Relaxed point defects in LuOH (F-43m)

Each is one defect in a periodic cell, named by the atoms that it adds and removes. Nearby atoms may have rearranged, and its site needn't be the most stable one. Unless it was free, the lattice is the bulk crystal's, which may come from another functional.

One Lu vacancy (H27Lu26O27), relaxed in r2SCAN:
80
Lattice="7.714 0 -7.714 -7.714 -7.714 0 0 7.714 -7.714" pbc="T T T"
H 0.655 0.651 -14.767
O 1.26 1.259 -14.313
O 3.879 3.878 -14.172
O 6.305 6.305 -14.041
H 1.289 1.289 -11.683
H -1.272 -1.272 -11.556
O 1.292 -1.278 -11.572
O -1.278 1.291 -11.572
O 3.858 1.267 -11.607
H 3.839 3.839 -11.606
O 1.267 3.857 -11.607
O 6.399 3.874 -11.63
O 3.874 6.398 -11.63
Lu 7.618 2.62 -10.379
Lu 2.621 7.618 -10.379
Lu -0.009 -0.01 -10.319
Lu 2.571 2.571 -10.319
Lu 5.141 5.14 -10.312
O 6.349 1.433 -9.17
O 1.434 6.348 -9.17
O 1.284 -3.98 -9.029
H -1.279 -3.792 -9.046
H -3.792 -1.279 -9.046
O -1.275 -1.275 -9.012
H 1.283 -1.346 -9.032
O 3.837 -1.289 -9.042
O -3.98 1.284 -9.029
H -1.346 1.282 -9.032
O 1.263 1.263 -9.042
H 3.821 1.273 -9.023
O -1.288 3.837 -9.042
H 1.273 3.821 -9.024
O 3.856 3.855 -9.039
Lu -0.003 -2.586 -7.756
Lu -2.585 -0.003 -7.756
Lu 2.57 -0.008 -7.752
Lu 5.166 2.536 -7.763
Lu -0.007 2.57 -7.752
Lu 2.536 5.165 -7.763
O -1.276 -3.834 -6.47
O -3.833 -1.276 -6.47
H -1.285 -1.286 -6.462
O 1.265 -1.303 -6.476
H 3.809 -1.27 -6.48
O -1.303 1.264 -6.476
O 3.824 1.282 -6.471
H -1.269 3.809 -6.48
O 1.282 3.824 -6.471
H -1.337 -6.37 -6.401
H -3.86 -3.861 -6.436
H 1.31 -3.893 -6.446
H -6.37 -1.337 -6.402
H -3.891 1.309 -6.446
H 1.271 1.271 -6.419
Lu -0.055 -5.129 -5.163
Lu -2.573 -2.573 -5.178
Lu 2.56 -2.575 -5.178
Lu -5.128 -0.055 -5.163
Lu -0.003 -0.003 -5.166
Lu 5.177 0.003 -5.221
Lu -2.574 2.56 -5.178
Lu 2.565 2.564 -5.164
Lu 0.004 5.177 -5.221
H 1.294 -1.279 -3.957
H -1.278 1.293 -3.957
H -3.842 -6.437 -3.903
O -3.864 -3.864 -3.875
H -1.31 -3.874 -3.903
H -6.437 -3.842 -3.903
H -3.873 -1.311 -3.903
O -1.282 -1.283 -3.904
O 1.281 1.281 -3.772
Lu -2.588 -5.15 -2.601
Lu -5.149 -2.589 -2.601
Lu 0.018 -2.529 -2.562
Lu -2.529 0.018 -2.562
H -1.316 -1.316 -1.354
H -3.855 -3.855 -1.308
Lu -5.053 -5.054 -0.001
Lu -2.516 -2.517 -0.036
